Relaxed structures: P21/m HfSe3(001) on Fd-3m Si(100)

3 cells of HfSe3(001) on 4 of Si(100), with [010] along [011]; the film is strained by +3.1% and −4.8% in the plane and −0.2% along its normal. The learned potential PET-MAD placed the film on the substrate, for up to three pairs of terminations. DFT then relaxed up to 6 Å on each side of the interface, with the rest of the substrate held and the rest of the film rigid, and the same atoms of each slab alone.

The interface (8 H, 18 Hf, 54 Se and 68 Si atoms), relaxed in r2SCAN+rVV10:
148
Lattice="3.8403 0 0 0 15.3612 0 0 0 64" pbc="T T F"
H 1.923 1.659 6.917
H 1.923 5.5 6.917
H 1.923 9.34 6.917
H 1.923 13.18 6.917
H 1.915 3.691 8.066
H 1.915 7.531 8.066
H 1.915 11.371 8.066
H 1.915 15.211 8.066
Si 1.92 2.223 8.29
Si 1.92 6.063 8.29
Si 1.92 9.904 8.29
Si 1.92 13.744 8.29
Si 3.839 1.895 9.581
Si 3.839 5.736 9.581
Si 3.839 9.576 9.581
Si 3.839 13.416 9.581
Si 0 3.818 10.938
Si 0 7.658 10.938
Si 0 11.498 10.938
Si 0 15.339 10.938
Si 1.92 0.002 12.294
Si 1.92 3.842 12.294
Si 1.92 7.683 12.294
Si 1.92 11.523 12.294
Si 1.92 1.92 13.648
Si 1.92 5.76 13.648
Si 1.92 9.601 13.648
Si 1.92 13.441 13.648
Si 0 1.92 15.006
Si 0 5.76 15.006
Si 0 9.601 15.006
Si 0 13.441 15.006
Si 0 0 16.364
Si 0 3.84 16.364
Si 0 7.681 16.364
Si 0 11.521 16.364
Si 1.92 0 17.722
Si 1.92 3.84 17.722
Si 1.92 7.681 17.722
Si 1.92 11.521 17.722
Si 1.92 1.92 19.079
Si 1.92 5.76 19.079
Si 1.92 9.601 19.079
Si 1.92 13.441 19.079
Si 0 1.92 20.437
Si 0 5.76 20.437
Si 0 9.601 20.437
Si 0 13.441 20.437
Si 0 0 21.795
Si 0 3.84 21.795
Si 0 7.681 21.795
Si 0 11.521 21.795
Si 1.92 0 23.153
Si 1.92 3.84 23.153
Si 1.92 7.681 23.153
Si 1.92 11.521 23.153
Si 1.92 1.92 24.51
Si 1.92 5.76 24.51
Si 1.92 9.601 24.51
Si 1.92 13.441 24.51
Si 0.004 1.927 25.871
Si 3.835 5.727 25.877
Si 3.835 9.634 25.877
Si 0.004 13.433 25.871
Si 0.051 -0.001 27.209
Si 3.811 7.681 27.17
Si 3.793 3.82 27.291
Si 3.793 11.54 27.292
Si 1.886 7.68 28.538
Si 1.971 0 28.579
Si 1.856 3.678 28.713
Si 1.857 11.681 28.714
Si 1.94 5.75 29.793
Si 1.932 9.609 29.794
Si 2.731 1.804 29.875
Si 2.729 13.556 29.875
Se 1.777 6.339 32.071
Se 1.778 9.016 32.071
Se 1.706 1.298 32.21
Se 1.706 14.057 32.21
Se 1.714 3.779 32.309
Se 1.714 11.576 32.309
Hf 3.651 5.051 33.716
Hf 3.652 10.304 33.716
Hf 3.595 15.358 33.727
Se 3.661 7.677 34.738
Se 3.647 2.539 34.821
Se 3.648 12.815 34.821
Se 1.731 5.125 35.667
Se 1.731 10.231 35.667
Se 1.709 15.359 35.676
Hf 1.727 2.558 36.757
Hf 1.727 7.678 36.757
Hf 1.727 12.799 36.757
Se 3.655 1.393 38.345
Se 3.639 3.743 38.315
Se 3.655 6.513 38.345
Se 3.639 8.864 38.315
Se 3.655 11.633 38.345
Se 3.639 13.984 38.315
Se 1.724 2.346 41.561
Se 1.728 5.118 41.559
Se 1.724 7.467 41.561
Se 1.728 10.239 41.559
Se 1.724 12.587 41.561
Se 1.728 15.359 41.559
Hf 3.647 1.175 43.134
Hf 3.647 6.295 43.134
Hf 3.647 11.415 43.134
Se 3.646 3.732 44.197
Se 3.646 8.853 44.197
Se 3.646 13.973 44.197
Se 1.726 1.171 45.087
Se 1.726 6.291 45.087
Se 1.726 11.412 45.087
Hf 1.727 3.73 46.15
Hf 1.727 8.85 46.15
Hf 1.727 13.971 46.15
Se 3.655 2.565 47.738
Se 3.639 4.916 47.708
Se 3.655 7.685 47.738
Se 3.639 10.036 47.708
Se 3.655 12.806 47.738
Se 3.639 15.156 47.708
Se 1.728 1.17 50.952
Se 1.724 3.519 50.954
Se 1.728 6.29 50.952
Se 1.724 8.639 50.954
Se 1.728 11.411 50.952
Se 1.724 13.76 50.954
Hf 3.647 2.347 52.527
Hf 3.647 7.467 52.527
Hf 3.647 12.588 52.527
Se 3.644 4.905 53.599
Se 3.644 10.026 53.599
Se 3.644 15.146 53.599
Se 1.726 2.352 54.478
Se 1.726 7.472 54.478
Se 1.726 12.592 54.478
Hf 1.725 4.912 55.563
Hf 1.725 10.032 55.563
Hf 1.725 15.152 55.563
Se 3.638 0.993 57.093
Se 3.652 3.734 57.143
Se 3.638 6.114 57.093
Se 3.652 8.854 57.143
Se 3.638 11.234 57.093
Se 3.652 13.975 57.143

The strained slab of P21/m HfSe3(001) alone (18 Hf and 54 Se atoms), relaxed in r2SCAN+rVV10:
72
Lattice="3.8403 0 0 0 15.3612 0 0 0 38.4" pbc="T T F"
Se 1.677 4.008 6.592
Se 1.678 9.128 6.592
Se 1.676 14.248 6.592
Se 1.677 1.244 6.835
Se 1.676 6.364 6.835
Se 1.678 11.485 6.835
Hf 3.597 5.111 8.296
Hf 3.598 10.232 8.296
Hf 3.597 15.352 8.296
Se 3.597 2.554 9.368
Se 3.597 7.675 9.368
Se 3.597 12.795 9.368
Se 1.677 5.109 10.255
Se 1.677 10.23 10.254
Se 1.677 15.35 10.255
Hf 1.677 2.555 11.323
Hf 1.677 7.675 11.323
Hf 1.677 12.795 11.323
Se 3.605 1.39 12.912
Se 3.589 3.74 12.881
Se 3.605 6.51 12.912
Se 3.589 8.861 12.881
Se 3.605 11.63 12.912
Se 3.589 13.981 12.881
Se 1.674 2.343 16.127
Se 1.678 5.115 16.125
Se 1.674 7.464 16.127
Se 1.678 10.235 16.125
Se 1.674 12.584 16.127
Se 1.678 15.356 16.125
Hf 3.597 1.171 17.701
Hf 3.597 6.292 17.701
Hf 3.597 11.412 17.701
Se 3.596 3.729 18.763
Se 3.596 8.85 18.763
Se 3.596 13.97 18.763
Se 1.676 1.168 19.653
Se 1.676 6.288 19.653
Se 1.676 11.409 19.653
Hf 1.677 3.727 20.716
Hf 1.677 8.847 20.716
Hf 1.677 13.968 20.716
Se 3.605 2.562 22.305
Se 3.589 4.912 22.274
Se 3.605 7.682 22.305
Se 3.589 10.033 22.274
Se 3.605 12.803 22.305
Se 3.589 15.153 22.274
Se 1.678 1.167 25.518
Se 1.674 3.516 25.52
Se 1.678 6.287 25.518
Se 1.674 8.636 25.52
Se 1.678 11.408 25.518
Se 1.674 13.757 25.52
Hf 3.597 2.344 27.094
Hf 3.597 7.464 27.094
Hf 3.597 12.585 27.094
Se 3.594 4.902 28.165
Se 3.594 10.023 28.165
Se 3.594 15.143 28.165
Se 1.676 2.349 29.044
Se 1.676 7.469 29.044
Se 1.676 12.589 29.044
Hf 1.675 4.908 30.129
Hf 1.675 10.029 30.129
Hf 1.675 15.149 30.129
Se 3.588 0.99 31.66
Se 3.602 3.731 31.709
Se 3.588 6.111 31.66
Se 3.602 8.851 31.709
Se 3.588 11.231 31.66
Se 3.602 13.972 31.709
